NaAgTlPO4 (I-4)

NaAgTlPO4 was derived from Na2TlPO4 (I-42m; itself a constructed crystal) by replacing 50% of the Na by K in an ordered pattern, then replacing K by Ag.

How was it computed?
HSE06: hybrid DFT (VASP), gave the structure
r2SCAN: meta-GGA DFT (VASP), relaxed for itself

Computing times, on virtual CPUs of a shared Intel Xeon server
Method | k-points | One run
HSE06 (VASP) | 3×3×3 | not given
r2SCAN (VASP) | 6×6×6 | not given
HLE17 (VASP) | 6×6×6 | not given
r2SCAN+D3(BJ) (GPAW) | 6×6×6 | 5.6 min on 4 CPUs
DSH (VASP) | 3×3×3 | not given
RPA@r2SCAN (VASP) | n/a | not given
HSE06+BSE (VASP) | 6×6×6 | not given
One run is the wall time to compute the 8-atom cell from scratch, at fixed geometry with those k-points, plus any analysis of its bands, orbitals and charges, which differs between methods. One run of DSH (VASP) leaves out the run for its permittivity. Semilocal runs correct the energies, forces and stresses of HSE06 (VASP) for a coarse k-mesh, and a single run's time leaves them out. The time of a method with +BSE in its name includes its semilocal bands and screening, but not the run whose gap it borrows. The RPA's time for a cell covers about twenty starts of its program, on the primitive cell and several k-meshes, which count as one run.

Spin-orbit coupling is left out of the properties listed below, though the crystal holds Tl. The formation energy's elemental references include orthorhombic P. The HSE06 k-mesh is coarse, which can put its gap about 0.05 eV off.

Where are the atoms?
The crystal is tetragonal (I-4). Its primitive cell in JSON:
{"lattice_angstrom": [[-2.8191, 2.8191, 3.7743], [2.8191, -2.8191, 3.7743], [2.8191, 2.8191, -3.7743]], "species": ["O", "O", "O", "O", "Ag", "Na", "P", "Tl"], "fractional": [[0.5346, 0.5465, 0.3168], [0.4535, 0.7703, 0.9881], [0.2297, 0.2178, 0.6832], [0.7822, 0.4654, 0.0119], [0.75, 0.25, 0.5], [0.25, 0.75, 0.5], [0.5, 0.5, 0.0], [0.0, 0.0, 0.0]]}

What is known of its stability?
At 0 K, the machine-learned potential MACE-MPA-0 finds no imaginary vibration in a supercell of 64 atoms. The RPA's numerical error is about 5 meV per atom in a crystal with a clear gap and 15 in one without, or at times three times that, so it doesn't resolve smaller differences. In RPA@r2SCAN (VASP), at the HSE06 geometry, this crystal's formation energy from the elements is −1.754 eV/atom.

What does the calculation predict?
Band gap (eV): HSE06 gives 4.06, r2SCAN gives 2.94
Formation energy (eV/atom): HSE06 gives −1.704, r2SCAN gives −1.793
Volume per atom (Å³): HSE06 gives 15.00, r2SCAN gives 14.61
Harmonic-mean electron mass (m_e): HSE06 gives 0.612, r2SCAN gives 0.629

In HSE06 the gap is indirect. The hybrid DSH in the program VASP disagrees on the band gap, giving 5.34 eV. Excitons were added by the Bethe-Salpeter equation (HSE06+BSE, in VASP), on r2SCAN bands moved rigidly to the gap of HSE06. In tests, such excitons' binding energies lay 10 to 90% above those of published calculations. The ions are held still. In a polar crystal their screening weakens the real binding, at times severalfold if it is well under 1 eV. The equation's k-mesh and limited bands can put its refractive index 5% off, or 10% near the absorption edge. HSE06's gap is often 1 to 3 eV too narrow in a wide-gap crystal, and about 1 eV in a thin film, which puts the excitons too low by as much, and an index up to 15% too high. In HSE06+BSE, the lowest direct exciton's binding energy is 1.02 eV and the mean refractive index at 589 nm is 2.06. The binding energy counts from the smallest direct gap, and that exciton is dark or weak.